Relaxed structures: R-3m Bi2Te3(0001) on F-43m SiC(110)

4 cells of Bi2Te3(0001) on 5 of SiC(110), with [1-210] along [001]; the film is strained by +1.1% and −1.0% in the plane and +0.0% along its normal. The learned potential PET-MAD placed the film on the substrate, for up to three pairs of terminations. DFT then relaxed up to 6 Å on each side of the interface, with the rest of the substrate held and the rest of the film rigid, and the same atoms of each slab alone.

The interface (24 Bi, 60 C, 60 Si and 36 Te atoms), relaxed in r2SCAN+rVV10:
180
Lattice="0 4.3503 0 -15.3808 0 0 0 0 61.44" pbc="T T F"
C -12.307 1.129 6.694
C -9.231 1.129 6.694
C -6.155 1.129 6.694
C -3.079 1.129 6.694
C -0.002 1.129 6.694
Si -13.846 1.952 6.932
Si -10.77 1.952 6.932
Si -7.694 1.952 6.932
Si -4.618 1.952 6.932
Si -1.542 1.952 6.932
Si -12.306 0.003 8.163
Si -9.23 0.003 8.163
Si -6.154 0.003 8.163
Si -3.077 0.003 8.163
Si -0.001 0.003 8.163
C -13.845 3.291 8.201
C -10.768 3.291 8.201
C -7.692 3.291 8.201
C -4.616 3.291 8.201
C -1.54 3.291 8.201
C -12.306 1.085 9.745
C -9.23 1.085 9.745
C -6.154 1.085 9.745
C -3.078 1.085 9.745
C -0.002 1.085 9.745
Si -13.844 2.173 9.772
Si -10.768 2.173 9.772
Si -7.692 2.173 9.772
Si -4.616 2.173 9.772
Si -1.539 2.173 9.772
Si -12.306 0.003 11.286
Si -9.229 0.003 11.286
Si -6.153 0.003 11.286
Si -3.077 0.003 11.286
Si -0.001 0.003 11.286
C -13.844 3.267 11.29
C -10.768 3.267 11.29
C -7.692 3.267 11.29
C -4.616 3.267 11.29
C -1.54 3.267 11.29
C -12.305 1.088 12.825
C -9.229 1.088 12.825
C -6.152 1.088 12.825
C -3.076 1.088 12.825
C 0 1.088 12.825
Si -13.843 2.175 12.825
Si -10.767 2.175 12.825
Si -7.69 2.175 12.825
Si -4.614 2.175 12.825
Si -1.538 2.175 12.825
Si -12.305 0 14.363
Si -9.229 0 14.363
Si -6.152 0 14.363
Si -3.076 0 14.363
Si 0 0 14.363
C -13.843 3.263 14.363
C -10.767 3.263 14.363
C -7.69 3.263 14.363
C -4.614 3.263 14.363
C -1.538 3.263 14.363
C -12.305 1.088 15.901
C -9.229 1.088 15.901
C -6.152 1.088 15.901
C -3.076 1.088 15.901
C 0 1.088 15.901
Si -13.843 2.175 15.901
Si -10.767 2.175 15.901
Si -7.69 2.175 15.901
Si -4.614 2.175 15.901
Si -1.538 2.175 15.901
Si -12.305 0 17.439
Si -9.229 0 17.439
Si -6.152 0 17.439
Si -3.076 0 17.439
Si 0 0 17.439
C -13.843 3.263 17.439
C -10.767 3.263 17.439
C -7.69 3.263 17.439
C -4.614 3.263 17.439
C -1.538 3.263 17.439
C -15.375 1.089 18.966
C -12.302 1.087 18.992
C -9.228 1.096 18.984
C -6.152 1.084 18.991
C -3.077 1.087 18.969
Si -13.833 2.177 18.983
Si -10.768 2.185 18.994
Si -7.686 2.183 18.992
Si -4.62 2.174 18.982
Si -1.537 2.166 18.954
Si -12.304 0.008 20.547
Si -9.224 0.003 20.517
Si -6.145 0.003 20.546
C -4.612 3.244 20.524
C -13.837 3.253 20.525
C -10.768 3.267 20.538
C -7.683 3.263 20.534
C -1.535 3.264 20.473
Si -15.362 4.333 20.482
Si -3.09 4.329 20.486
Si -1.533 2.118 21.941
C -3.053 1.064 22.023
C -0.006 1.075 22.01
C -12.323 1.124 22.122
C -9.228 1.139 22.081
C -6.128 1.117 22.115
Si -13.862 2.197 22.119
Si -10.783 2.197 22.129
Si -7.665 2.192 22.125
Si -4.585 2.184 22.118
Si -9.223 4.169 23.36
C -1.522 3.158 23.48
Si -3.048 4.239 23.476
Si -0.018 4.265 23.468
C -13.884 3.322 23.61
C -10.777 3.324 23.601
C -7.67 3.326 23.584
C -4.563 3.296 23.602
Si -12.328 4.247 23.555
Si -6.113 4.242 23.55
Te -1.446 1.636 25.027
Te -5.454 1.007 25.97
Te -12.659 1.208 26.014
Te -9.12 3.065 26.298
Bi -14.382 3.558 27.446
Bi -6.567 3.197 27.737
Bi -2.352 0.484 27.993
Bi -10.341 0.887 28.061
Te -0.025 1.056 29.666
Te -3.883 3.141 29.899
Te -7.761 0.937 29.989
Te -11.727 3.107 29.975
Bi -12.931 0.943 31.95
Bi -5.24 0.943 31.95
Bi -9.085 3.118 31.95
Bi -1.395 3.118 31.95
Te -10.381 0.944 33.669
Te -2.69 0.944 33.669
Te -14.226 3.119 33.669
Te -6.536 3.119 33.669
Te -7.772 0.944 36.68
Te -0.081 0.944 36.68
Te -11.617 3.119 36.68
Te -3.927 3.119 36.68
Bi -12.911 0.942 38.398
Bi -5.22 0.942 38.398
Bi -9.065 3.117 38.398
Bi -1.375 3.117 38.398
Te -10.357 0.942 40.437
Te -2.666 0.942 40.437
Te -14.202 3.117 40.437
Te -6.511 3.117 40.437
Bi -7.804 0.943 42.478
Bi -0.113 0.943 42.478
Bi -11.649 3.118 42.478
Bi -3.958 3.118 42.478
Te -12.944 0.944 44.197
Te -5.254 0.944 44.197
Te -9.099 3.119 44.197
Te -1.409 3.119 44.197
Te -10.335 0.944 47.208
Te -2.645 0.944 47.208
Te -14.18 3.119 47.208
Te -6.49 3.119 47.208
Bi -7.784 0.942 48.926
Bi -0.093 0.942 48.926
Bi -11.629 3.117 48.926
Bi -3.938 3.117 48.926
Te -12.934 0.946 50.96
Te -5.244 0.946 50.96
Te -9.089 3.121 50.96
Te -1.399 3.121 50.96
Bi -10.393 0.945 53.026
Bi -2.703 0.945 53.026
Bi -14.238 3.121 53.026
Bi -6.548 3.121 53.026
Te -7.846 0.947 54.732
Te -0.156 0.947 54.732
Te -11.691 3.122 54.732
Te -4.001 3.122 54.732

The strained slab of R-3m Bi2Te3(0001) alone (24 Bi and 36 Te atoms), relaxed in r2SCAN+rVV10:
60
Lattice="0 4.3503 0 -15.3808 0 0 0 0 43.2" pbc="T T F"
Te -12.777 0.929 7.314
Te -5.087 0.929 7.314
Te -8.932 3.105 7.314
Te -1.242 3.104 7.314
Bi -10.233 0.929 9.019
Bi -2.544 0.929 9.019
Bi -14.079 3.104 9.019
Bi -6.389 3.104 9.019
Te -7.692 0.929 11.064
Te -0.002 0.929 11.064
Te -11.537 3.104 11.063
Te -3.846 3.104 11.064
Bi -12.852 0.928 13.11
Bi -5.161 0.928 13.11
Bi -9.007 3.103 13.11
Bi -1.316 3.103 13.11
Te -10.302 0.929 14.83
Te -2.611 0.929 14.83
Te -14.147 3.104 14.83
Te -6.457 3.104 14.83
Te -7.693 0.929 17.84
Te -0.003 0.929 17.84
Te -11.538 3.104 17.84
Te -3.848 3.104 17.84
Bi -12.832 0.927 19.558
Bi -5.141 0.927 19.558
Bi -8.986 3.103 19.558
Bi -1.296 3.103 19.558
Te -10.278 0.927 21.598
Te -2.587 0.927 21.598
Te -14.123 3.103 21.598
Te -6.433 3.103 21.598
Bi -7.725 0.928 23.638
Bi -0.034 0.928 23.638
Bi -11.57 3.103 23.638
Bi -3.88 3.103 23.638
Te -12.865 0.929 25.358
Te -5.175 0.929 25.358
Te -9.02 3.104 25.358
Te -1.33 3.104 25.358
Te -10.256 0.929 28.368
Te -2.566 0.929 28.368
Te -14.101 3.104 28.368
Te -6.411 3.104 28.368
Bi -7.705 0.927 30.086
Bi -0.014 0.927 30.086
Bi -11.55 3.103 30.086
Bi -3.86 3.103 30.086
Te -12.855 0.931 32.12
Te -5.165 0.931 32.12
Te -9.01 3.106 32.12
Te -1.32 3.106 32.12
Bi -10.314 0.931 34.187
Bi -2.624 0.931 34.187
Bi -14.159 3.106 34.187
Bi -6.469 3.106 34.187
Te -7.767 0.932 35.893
Te -0.077 0.932 35.893
Te -11.612 3.107 35.893
Te -3.922 3.107 35.893
